Relaxed surfaces of TiCdPt2 (Pmma)

Miller indices refer to the conventional cell with roughly a = 4.7 Å, b = 2.9 Å, c = 9.6 Å. A slab's termination, or an adsorbate's site, needn't be the most stable one. Unless it was free, the lattice is the bulk crystal's, which may come from another functional.

A (001) slab (4 Cd, 8 Pt and 4 Ti atoms), relaxed in r2SCAN:
16
Lattice="2.85 0 0 0 4.6898 0 0 0 32.4197" pbc="T T F"
Cd 0 3.517 7.363
Pt 1.425 1.172 8.138
Pt 1.425 3.517 9.972
Ti 0 1.172 10.344
Ti 0 3.517 12.276
Pt 1.425 1.172 12.682
Pt 1.425 3.517 14.513
Cd 0 1.172 15.273
Cd 0 3.517 17.146
Pt 1.425 1.172 17.907
Pt 1.425 3.517 19.738
Ti 0 1.172 20.144
Ti 0 3.517 22.075
Pt 1.425 1.172 22.448
Pt 1.425 3.517 24.281
Cd 0 1.172 25.057

A (001) slab (4 Cd, 8 Pt and 4 Ti atoms), relaxed in RPBE:
16
Lattice="2.8981 0 0 0 4.764 0 0 0 32.6922" pbc="T T F"
Cd 0 3.573 7.347
Pt 1.449 1.191 8.147
Pt 1.449 3.573 10.055
Ti 0 1.191 10.352
Ti 0 3.573 12.365
Pt 1.449 1.191 12.702
Pt 1.449 3.573 14.602
Cd 0 1.191 15.37
Cd 0 3.573 17.322
Pt 1.449 1.191 18.09
Pt 1.449 3.573 19.99
Ti 0 1.191 20.327
Ti 0 3.573 22.34
Pt 1.449 1.191 22.637
Pt 1.449 3.573 24.545
Cd 0 1.191 25.345

A (001) slab with H added as an adsorbate (8 Cd, 1 H, 16 Pt and 8 Ti atoms), relaxed in RPBE with the first 24 atoms held:
33
Lattice="2.8981 4.764 0 -2.8981 4.764 0 0 0 32.6922" pbc="T T F"
Cd 0 3.573 6.096
Cd 0 8.337 6.096
Pt -1.449 5.955 6.898
Pt 1.449 5.955 6.898
Pt -1.449 3.573 8.8
Pt 1.449 3.573 8.8
Ti 0 1.191 9.106
Ti 0 5.955 9.106
Ti 0 3.573 11.113
Ti 0 8.337 11.113
Pt -1.449 5.955 11.454
Pt 1.449 5.955 11.454
Pt -1.449 3.573 13.351
Pt 1.449 3.573 13.351
Cd 0 1.191 14.121
Cd 0 5.955 14.121
Cd 0 3.573 16.071
Cd 0 8.337 16.071
Pt -1.449 5.955 16.841
Pt 1.449 5.955 16.841
Pt -1.449 3.573 18.738
Pt 1.449 3.573 18.738
Ti 0 1.191 19.079
Ti 0 5.955 19.079
Ti -0.008 3.501 21.089
Ti 0.008 8.265 21.089
Pt -1.449 5.946 21.401
Pt 1.449 5.894 21.422
Pt -1.449 3.72 23.293
Pt 1.449 3.749 23.425
Cd -0.011 1.346 24.058
Cd 0.011 6.11 24.058
H 1.449 3.119 24.949

A (001) slab with H added as an adsorbate (8 Cd, 1 H, 16 Pt and 8 Ti atoms), relaxed in RPBE with the first 24 atoms held:
33
Lattice="2.8981 4.764 0 -2.8981 4.764 0 0 0 32.6922" pbc="T T F"
Cd 0 3.573 6.096
Cd 0 8.337 6.096
Pt -1.449 5.955 6.898
Pt 1.449 5.955 6.898
Pt -1.449 3.573 8.8
Pt 1.449 3.573 8.8
Ti 0 1.191 9.106
Ti 0 5.955 9.106
Ti 0 3.573 11.113
Ti 0 8.337 11.113
Pt -1.449 5.955 11.454
Pt 1.449 5.955 11.454
Pt -1.449 3.573 13.351
Pt 1.449 3.573 13.351
Cd 0 1.191 14.121
Cd 0 5.955 14.121
Cd 0 3.573 16.071
Cd 0 8.337 16.071
Pt -1.449 5.955 16.841
Pt 1.449 5.955 16.841
Pt -1.449 3.573 18.738
Pt 1.449 3.573 18.738
Ti 0 1.191 19.079
Ti 0 5.955 19.079
Ti 0 3.574 21.107
Ti 0 8.336 21.065
Pt -1.45 5.955 21.414
Pt 1.45 5.955 21.414
Pt -1.476 3.577 23.391
Pt 1.476 3.577 23.391
Cd 0 1.151 24.144
Cd 0 6 24.137
H 0 3.564 24.417
